Relaxed structures: amorphous As27Si18S28.6Te26.4

A learned potential made each cell by melting and quenching, and set its density. DFT then relaxed only the atoms.

A cell of the glass (As22S23Si14Te21), relaxed in r2SCAN-D3:
80
Lattice="13.7006 0 0 0 13.7006 0 0 0 13.7006" pbc="T T T"
Si 3.121 4.585 0.012
S 7.432 13.448 0.307
S 1.676 6.095 0.432
Te 10.484 9.956 0.503
As 13.183 12.53 0.53
As 10.694 12.631 0.564
S 5.427 8.528 0.842
Te 0.199 1.311 0.876
Te 9.999 2.396 0.955
Te 9.407 6.567 1.224
S 2.01 9.281 1.259
Si 4.641 1.866 1.368
Si 8.006 1.12 1.849
S 3.21 3.417 1.815
S 6.504 2.67 2.043
As 4.607 11.938 1.985
As 2.142 11.377 2.149
Si 9.967 4.413 2.469
S 3.944 0.301 2.66
As 8.076 11.022 2.94
As 12.214 4.936 3.115
As 10.345 9.982 3.117
As 0.649 1.3 3.481
As 9.46 7.656 3.603
Te 8.518 13.459 3.914
S 13.101 13.196 4.122
S 1.684 10.463 4.23
Te 8.406 4.213 4.439
Te 3.707 7.573 4.619
As 11.501 6.679 4.738
Te 12.594 2.92 4.759
Te 7.259 9.891 5.166
Si 0.774 12.049 5.314
As 5.048 11.246 5.422
As 3.23 3.685 5.68
As 4.846 5.633 5.997
S 2.128 13.551 6.024
As 10.317 4.944 6.074
As 3.745 9.396 6.535
As 6.131 1.141 6.758
Te 13.135 10.727 6.996
Te 1.45 4.796 7.197
Si 4.318 2.552 7.532
As 5.436 12.582 7.537
As 8.763 5.912 7.773
Si 3.172 13.206 7.878
Te 9.547 2.121 8.003
As 3.633 6.096 8.075
As 10.027 7.987 8.157
Te 5.408 8.353 8.35
Te 7.99 9.85 8.612
Te 13.033 0.618 8.871
S 3.076 1.398 8.85
As 7.14 1.864 8.924
Si 0.253 12.003 9.007
Te 5.27 4.295 9.14
S 11.938 4.516 9.081
S 2.39 11.755 9.209
Si 9.754 4.314 9.322
Te 6.781 13.458 10.487
S 0.695 6.494 10.577
Te 10.902 7.936 10.623
Si 12.336 5.864 10.652
S 13.192 11.112 10.79
S 0.011 0.902 11.182
S 8.96 4.24 11.175
Te 7.797 9.924 11.377
Te 7.448 7.165 11.548
S 3.568 8.238 11.877
Si 12.684 12.89 11.923
S 10.554 13.067 12.028
S 2.14 3.659 12.056
Si 0.797 5.297 12.346
As 6.891 1.418 12.538
S 12.411 4.926 12.59
Si 5.261 7.295 12.798
S 4.616 1.482 12.98
Te 3.972 11.859 13.104
S 5.118 5.195 13.232
Si 3.687 9.429 13.651

A cell of the glass (As22S23Si15Te21), relaxed in r2SCAN-D3:
81
Lattice="13.7491 0 0 0 13.7491 0 0 0 13.7491" pbc="T T T"
As 4.002 7.361 0.304
S 7.104 12.832 0.322
S 11.793 1.089 0.569
S 8.348 5.358 0.628
Si 10.009 6.686 0.731
Si 3.417 9.589 0.919
As 9.563 1.494 1.063
As 9.091 12.834 1.321
S 9.508 8.601 1.532
Te 12.081 5.67 1.713
As 5.301 4.344 1.811
S 1.603 9.944 2.034
S 4.812 10.564 2.249
Si 12.697 1.01 2.473
S 0.878 1.945 2.484
As 3.952 6.335 2.634
As 7.49 5.097 2.788
Te 4.792 2.014 2.88
Te 12.751 12.375 3.211
Te 6.264 7.295 3.422
Si 3.045 10.651 3.442
As 10.912 5.198 3.987
S 2.786 12.678 4.033
S 11.817 2.188 4.063
Te 0.088 7.841 4.287
Si 0.163 2.409 4.452
Te 9.943 7.586 4.727
Si 0.819 12.797 4.914
Te 8.353 1.708 5.056
S 3.385 9.317 5.073
Si 5.829 2.023 5.178
S 0.766 4.283 5.25
Si 12.867 5.721 5.276
S 0.905 0.989 5.875
Si 1.459 9.055 6.053
As 8.719 13.035 6.078
S 5.185 3.811 6.207
S 5.001 0.569 6.536
Te 7.061 10.122 6.584
Si 0.537 11.178 6.617
As 11.164 13.321 6.717
Si 10.203 6.587 7.01
Te 11.811 10.793 6.965
S 8.667 5.147 7.347
S 12.157 5.759 7.303
Te 5.937 7.867 7.705
Si 4.928 2.341 7.755
Te 1.583 7.556 8.039
As 3.731 10.439 8.439
As 7.95 13.437 8.396
Si 8.02 6.736 8.638
S 9.761 7.976 8.578
Te 1.697 12.069 8.702
Te 12.841 2.272 8.81
Te 2.687 2.921 8.797
Si 10.274 0.042 8.888
S 10.379 2.197 8.867
As 7.529 11.06 8.985
Te 6.827 2.548 9.362
As 5.732 4.917 9.927
As 3.276 8.495 9.927
As 5.288 11.728 9.916
S 7.623 6.031 10.591
Te 11.613 12.569 10.627
As 2.362 1.653 11.1
Te 1.808 5.67 11.106
Te 12.621 2.849 11.504
As 1.529 9.199 11.608
Te 5.399 9.94 11.808
As 7.8 13.621 12.075
S 8.858 10.261 12.237
Te 4.628 1.699 12.387
As 1.23 3.459 12.378
Te 5.268 4.342 12.5
S 10.693 7.306 12.546
As 9.926 12.183 12.635
S 8.691 1.819 12.746
As 3.092 10.8 12.67
As 1.636 7.218 13.189
Si 10.339 9.247 13.401
S 11.808 10.708 13.572

A cell of the glass (As22S23Si15Te22), relaxed in r2SCAN-D3:
82
Lattice="13.8204 0 0 0 13.8204 0 0 0 13.8204" pbc="T T T"
Te 12.191 3.984 0.099
Te 13.362 12.048 0.749
As 0.113 0.73 1.186
Si 7.546 2.172 1.238
As 4.796 10.853 1.272
As 11.659 1.755 1.434
As 5.556 3.586 1.43
Te 3.507 13.285 1.417
Si 8.608 5.052 1.761
As 5.931 7.53 1.876
Te 2.552 9.579 1.868
Si 11.908 5.274 2.213
Te 7.506 13.634 2.167
S 10.106 6.442 2.376
S 9.054 3.091 2.491
S 13.521 6.666 2.465
As 3.562 7.239 2.525
As 6.567 5.341 2.888
Si 5.298 13.786 3.268
Te 0.284 0.339 3.782
S 12.262 4.056 3.959
S 2.014 4.329 3.994
As 11.559 13.686 4.024
Si 0.135 5.335 4.083
S 4.761 1.672 4.465
Te 9.07 10.875 4.858
Te 5.203 11.971 4.997
Te 4.124 7.395 5.094
S 12.952 10.436 5.239
As 8.695 0.998 5.335
Si 11.325 11.814 5.489
Si 2.405 5.665 5.63
S 0.411 6.404 5.903
As 11.025 1.133 6.108
Si 4.547 0.332 6.152
S 2.276 10.539 6.592
S 2.468 0.335 6.712
As 8.381 12.68 6.665
As 7.75 2.565 7.023
Si 0.193 10.461 7.095
S 3.295 4.753 7.339
As 10.749 12.871 7.531
S 11.225 4.911 7.588
S 0.279 2.786 7.84
Si 2.201 12.316 7.789
Te 7.455 6.097 8.037
Te 5.872 1.069 8.143
S 13.483 8.724 8.207
S 0.104 12.273 8.287
S 9.174 2.096 8.732
Si 1.758 4.079 8.667
Te 9.078 10.053 8.675
Si 12.807 4.184 8.821
Te 6.735 8.576 8.848
Si 10.061 3.991 9.141
S 0.474 5.554 9.513
Te 4.008 11.983 9.523
S 8.689 5.345 10.017
As 12.467 9.754 9.96
S 2.98 3.042 10.081
S 11.652 3.397 10.44
S 3.773 6.587 10.536
Si 3.77 4.604 11.327
As 12.046 7.68 11.307
As 0.678 10.384 11.268
Te 9.264 10.806 11.327
Te 0.969 0.491 11.461
S 5.785 3.855 11.542
As 3.022 12.615 11.902
As 13.116 12.363 11.959
Te 6.752 13.604 12.224
Te 9.674 8.332 12.321
Te 5.078 10.436 12.611
As 3.399 7.374 12.693
As 4.43 0.677 12.845
As 8.352 1.887 12.797
Te 13.787 8.614 13.047
As 5.833 7.191 13.255
Te 2.458 4.946 13.411
Si 6.266 4.869 13.374
S 8.444 5.017 13.444
Te 10.326 0.265 13.532

A cell of the glass (As22S23Si14Te21), relaxed in r2SCAN-D3:
80
Lattice="13.7006 0 0 0 13.7006 0 0 0 13.7006" pbc="T T T"
Si 7.757 8.794 0.049
Si 12.069 7.085 0.073
S 5.76 9.467 0.286
S 8.265 0.414 0.466
Te 12.036 13.159 0.587
S 12.139 9.152 0.667
As 5.135 3.838 1.002
Si 10.149 9.848 0.982
As 12.751 3.905 1.421
Te 4.62 6.359 1.616
Te 7.628 3.931 1.829
As 11.211 5.785 1.891
S 8.783 8.505 1.917
Te 1.365 5.01 2.092
Te 10.409 11.912 2.397
As 3.161 11.858 2.632
S 1.081 12.657 2.93
Te 3.841 2.595 2.983
Te 2.919 9.258 3.084
As 5.789 0.963 3.504
Te 12.123 2.412 3.457
Te 12.435 7.431 3.569
As 4.557 12.713 4.59
As 10.418 3.854 4.79
Te 1.512 4.571 4.751
Si 0.819 12.429 5.034
As 4.272 8.203 5.09
As 10.231 10.105 5.112
Te 9.304 1.324 5.394
S 6.397 5.421 5.534
As 13.343 6.249 5.656
Te 0.503 10.004 5.719
S 12.613 13.202 5.663
As 6.649 1.417 5.798
Te 8.385 11.872 5.849
Te 2.686 0.084 6.05
Si 12.024 11.184 6.231
Si 6.609 3.649 6.702
As 11.577 4.857 6.729
As 4.65 10.027 6.709
As 3.029 6.989 6.957
As 6.908 9.001 7.037
Si 5.19 5.965 7.291
Te 10.529 8.635 7.305
Te 13.328 3.058 7.443
S 8.423 3.767 7.888
S 4.901 3.919 7.981
As 8.862 1.535 8.076
As 3.257 8.972 8.448
As 11.219 10.908 8.437
Te 7.407 11 8.644
As 6.688 7.173 8.69
S 0.853 12.039 8.987
As 13.426 10.066 9.138
Te 11.174 1.277 9.248
As 0.898 4.274 9.467
S 0.083 6.406 9.513
Te 4.42 0.189 9.743
Si 5.084 8.414 9.906
S 6.107 10.082 10.684
Te 9.846 13.115 10.843
Si 0.982 11.811 11.103
S 13.389 3.767 11.342
Si 13.055 5.869 11.447
S 13.109 10.455 11.419
S 4.105 7.31 11.544
As 6.247 0.236 11.645
Te 6.684 2.824 11.622
S 2.824 11.002 11.814
Si 3.266 13.092 11.818
S 1.21 0.082 11.939
S 11.082 6.534 11.932
S 7.438 6.97 12.693
S 9.118 10.147 12.823
S 10.272 2.71 12.962
Si 10.107 0.568 13.069
S 0.388 6.751 13.1
Si 5.42 7.487 13.203
S 4.644 13.667 13.315
Si 8.23 2.497 13.579

A cell of the glass (As22S24Si15Te22), relaxed in r2SCAN-D3:
83
Lattice="13.8738 0 0 0 13.8738 0 0 0 13.8738" pbc="T T T"
Si 7.195 0.238 0.071
Te 12.602 2.039 0.126
S 2.023 8.931 0.244
As 10.532 7.773 0.295
As 10.473 12.514 0.437
S 6.939 12.003 0.581
Te 5.098 6.15 0.797
As 12.638 13.493 1.14
S 3.411 12.211 1.152
Si 7.254 3.35 1.476
S 12.972 10.07 1.895
S 7.245 1.24 1.981
Si 12.149 8.066 2.011
Te 2.458 1.692 2.085
S 13.658 6.53 2.072
Te 8.914 5.062 2.512
As 5.317 4.255 2.603
Te 10.617 13.676 2.767
S 2.821 7.349 3.324
As 1.382 3.672 3.351
Te 6.476 8.15 3.739
As 9.223 10.584 3.942
Si 12.756 6.182 3.962
S 11.286 7.746 3.953
Te 11.425 3.99 4.168
Te 7.31 12.359 4.326
As 6.791 5.055 4.439
S 3.846 10.526 4.368
Si 4.117 8.424 4.651
Te 13.701 2.419 5.082
Si 2.294 6.37 5.132
As 3.037 4.096 5.178
Te 3.221 0.024 5.325
Te 6.937 2.445 5.323
As 8.23 9.013 5.592
Te 11.033 11.628 5.552
S 0.184 6.546 5.655
Si 2.944 11.475 6.036
S 1.004 10.709 6.36
As 6.775 10.893 6.401
S 3.495 7.541 6.506
As 1.258 3.756 6.937
S 10.255 1.872 7.073
Si 8.409 2.945 7.25
S 8.745 5.051 7.329
Te 5.221 13.731 7.27
As 10.118 10.576 7.747
As 8.201 12.082 8.048
Te 12.943 13.599 8.034
As 4.188 11.417 8.081
Si 0.596 11.626 8.265
Te 2.145 1.826 8.395
S 10.511 7.329 8.926
S 6.998 8.745 8.916
As 12.9 3.904 8.991
S 7.808 2.184 9.168
As 10.026 1.624 9.326
Si 9.579 5.42 9.28
S 13.213 10.303 9.36
As 11.496 11.818 9.397
S 2.36 12.044 9.352
Te 0.316 6.02 9.894
Si 8.728 8.004 9.936
As 7.11 10.812 9.894
As 0.492 2.39 10.36
As 10.873 3.761 10.42
S 8.11 6.11 10.696
Te 4.072 4.858 10.815
Si 1.631 4.341 11.208
Te 9.155 10.009 11.385
S 4.257 10.909 12.202
Te 12.397 8.408 12.417
S 5.38 0.408 12.804
Te 9.402 0.523 12.776
Te 7.257 3.462 12.837
S 0.672 11.583 12.895
As 4.664 4.016 13.21
S 1.347 4.332 13.36
Si 2.597 10.896 13.547
As 1.313 2.061 13.608
Si 5.016 12.333 13.614
Te 10.712 5.211 13.86
Si 0.045 9.764 13.866

A cell of the glass (As22S24Si15Te22), relaxed in r2SCAN-D3:
83
Lattice="13.8738 0 0 0 13.8738 0 0 0 13.8738" pbc="T T T"
Te 9.794 13.796 0.027
S 5.929 12.801 0.131
Si 7.39 0.53 0.219
S 2.716 10.577 0.18
Te 13.398 1.292 0.484
Te 13.859 5.033 0.484
Te 3.631 6.9 0.801
As 12.073 7.105 0.777
Te 6.117 8.093 0.804
As 10.914 10.139 1.105
As 13.225 10.537 1.819
As 9.793 12.227 2.096
Si 5.587 13.431 2.135
S 6.858 1.267 2.169
As 13.797 8.141 2.249
As 12.855 3.312 2.321
S 3.627 0.108 2.781
Te 10.562 6.438 2.794
As 1.294 2.868 3.098
As 11.67 13.481 3.211
Te 6.559 5.63 3.423
S 5.962 11.904 3.574
As 10.004 1.274 3.903
S 0.841 1.031 4.322
As 12.596 7.239 4.251
Si 4.247 12.831 4.472
Te 1.698 4.999 4.604
As 9.565 9.955 4.718
Te 6.01 7.742 4.996
S 13.177 10.743 5.209
S 2.795 11.482 5.233
Te 11.477 3.043 5.263
Si 11.738 9.164 5.333
Te 6.893 3.598 5.42
Si 11.871 12.447 5.362
Te 8.616 0.068 5.793
Si 13.411 1.607 5.904
Te 8.41 8.134 6.24
S 4.685 0.009 6.284
Te 1.74 8.165 6.285
As 9.866 11.771 6.417
S 12.821 13.672 6.856
Si 1.085 4.511 7.009
Si 3.623 12.193 7.09
S 11.719 8.583 7.427
S 0.653 2.479 7.501
Te 6.781 4.851 7.801
Si 13.636 7.679 7.776
S 4.857 10.614 7.802
As 3.269 4.762 7.917
S 13.276 5.554 7.86
As 3.417 7.223 8.062
As 9.357 5.135 8.315
S 2.175 12.67 8.566
Te 8.835 10.677 9.522
S 0.241 8.616 9.637
Te 7.329 12.991 9.576
As 9.528 7.221 9.706
As 5.376 11.301 9.889
S 9.282 3.578 9.985
Si 2.061 7.567 10.029
As 4.385 1.149 10.083
Si 2.927 4.406 10.246
As 3.387 12.743 10.479
Te 2.05 2.117 10.779
S 12.728 3.303 10.96
S 1.484 5.772 11.039
S 11.19 6.394 10.984
Si 10.822 4.304 11.208
As 7.563 7.66 11.151
S 3.504 8.672 11.173
Te 5.172 4.498 11.398
As 8.329 9.885 11.949
Te 13.7 12.297 12.139
As 4.933 2.043 12.352
Te 10.941 10.416 12.384
S 7.235 1.927 12.52
S 0.511 8.468 12.92
Si 12.545 3.215 13.063
Si 2.626 8.648 13.155
S 10.468 3.718 13.251
Te 7.953 6.484 13.453
Si 0.569 10.55 13.639
